Relaxed surfaces of SrPm4S5 (R-3m)

Miller indices refer to the conventional cell with roughly a = 4.1 Å, c = 49.6 Å. A slab's termination, or an adsorbate's site, needn't be the most stable one. Unless it was free, the lattice is the bulk crystal's, which may come from another functional.

A (1 0 -1 10) slab (16 Pm, 20 S and 4 Sr atoms), relaxed in r2SCAN:
40
Lattice="4.0787 0 0 0 20.3648 0 0 0 24.3387" pbc="T T F"
S 2.039 6.023 7.682
S 2.039 14.424 7.688
S 2.039 18.424 7.724
S 2.039 2.057 7.817
S 2.039 10.041 7.769
Sr 0 12.207 7.767
Pm 0 7.971 8.033
Pm 0 16.491 8.002
Pm 0 0.019 8.105
Pm 0 4.092 8.078
Pm 2.039 6.089 10.607
Pm 2.039 10.028 10.711
S 0 12.092 10.687
Sr 2.039 14.225 10.69
S 0 16.39 10.726
Pm 2.039 18.472 10.665
S 0 0.063 10.829
Pm 2.039 2.036 10.761
S 0 4.061 10.819
S 0 8.075 10.754
S 2.039 6.093 13.52
S 2.039 10.09 13.51
Pm 0 0.125 13.627
S 2.039 2.079 13.585
Pm 0 8.118 13.578
S 2.039 14.129 13.613
Sr 0 16.293 13.648
Pm 0 4.065 13.732
Pm 0 12.046 13.674
S 2.039 18.427 13.652
Pm 2.039 10.135 16.233
Pm 2.039 2.183 16.306
Pm 2.039 6.061 16.261
Pm 2.039 14.027 16.337
S 0 8.097 16.521
S 0 0.113 16.57
S 0 12.095 16.615
Sr 2.039 18.311 16.572
S 0 4.131 16.657
S 0 16.094 16.65

A (10-17) slab (32 Pm, 40 S and 8 Sr atoms), relaxed in r2SCAN:
80
Lattice="4.0787 0 0 0 37.0956 0 0 0 28.1376" pbc="T T F"
S 0 21.216 7.725
Sr 0 0.121 7.829
S 2.039 2.278 8.156
Pm 2.039 22.897 8.245
S 0 24.958 8.427
Pm 0 4.225 8.766
S 2.039 6.155 8.772
Pm 2.039 26.815 9.161
S 0 28.806 9.236
Pm 0 8.017 9.404
S 2.039 10.043 9.381
S 2.039 13.947 9.739
Pm 0 12.003 9.895
Pm 2.039 30.708 9.869
S 0 32.655 9.854
Pm 0 15.817 10.319
S 2.039 17.85 10.383
Sr 0 20.021 10.367
Pm 2.039 34.514 10.366
S 0 36.581 10.72
S 2.039 22.292 10.925
Sr 2.039 1.572 11.073
Pm 0 24.411 11.317
S 0 3.698 11.451
Pm 2.039 5.761 11.694
S 2.039 26.282 11.818
S 0 7.66 12.106
Pm 0 28.207 12.121
Pm 2.039 9.61 12.296
S 0 11.597 12.608
S 2.039 30.198 12.563
Pm 2.039 13.619 12.652
Pm 0 32.219 12.747
S 0 15.58 13.033
S 2.039 34.175 13.159
Pm 2.039 17.535 13.255
S 0 19.56 13.473
Pm 0 36.093 13.574
Sr 2.039 21.671 13.791
S 2.039 1.026 13.972
S 0 23.801 14.166
Sr 0 3.155 14.346
Pm 2.039 25.829 14.563
S 2.039 5.266 14.664
Pm 0 7.291 14.883
S 0 27.747 14.979
S 2.039 9.247 15.105
Pm 2.039 29.703 15.391
Pm 0 11.208 15.486
S 2.039 13.229 15.53
S 0 31.724 15.575
Pm 0 15.216 15.841
S 2.039 17.166 16.031
Pm 2.039 33.715 16.017
S 0 35.64 16.319
Pm 0 19.066 16.444
S 2.039 21.128 16.686
Pm 2.039 0.415 16.82
Sr 0 23.255 17.064
S 0 2.534 17.213
S 2.039 25.341 17.418
Sr 2.039 4.805 17.771
S 0 6.976 17.755
Pm 2.039 9.009 17.818
Pm 0 27.408 17.771
Pm 2.039 12.823 18.243
S 2.039 29.267 18.284
Pm 0 31.214 18.269
S 0 10.879 18.398
Pm 2.039 16.809 18.734
S 0 14.783 18.757
S 2.039 33.116 18.901
Pm 0 35.107 18.977
S 0 18.672 19.365
Pm 2.039 20.601 19.372
S 2.039 36.964 19.711
Pm 0 1.93 19.892
S 0 22.549 19.982
Sr 2.039 24.705 20.309
S 2.039 3.611 20.412
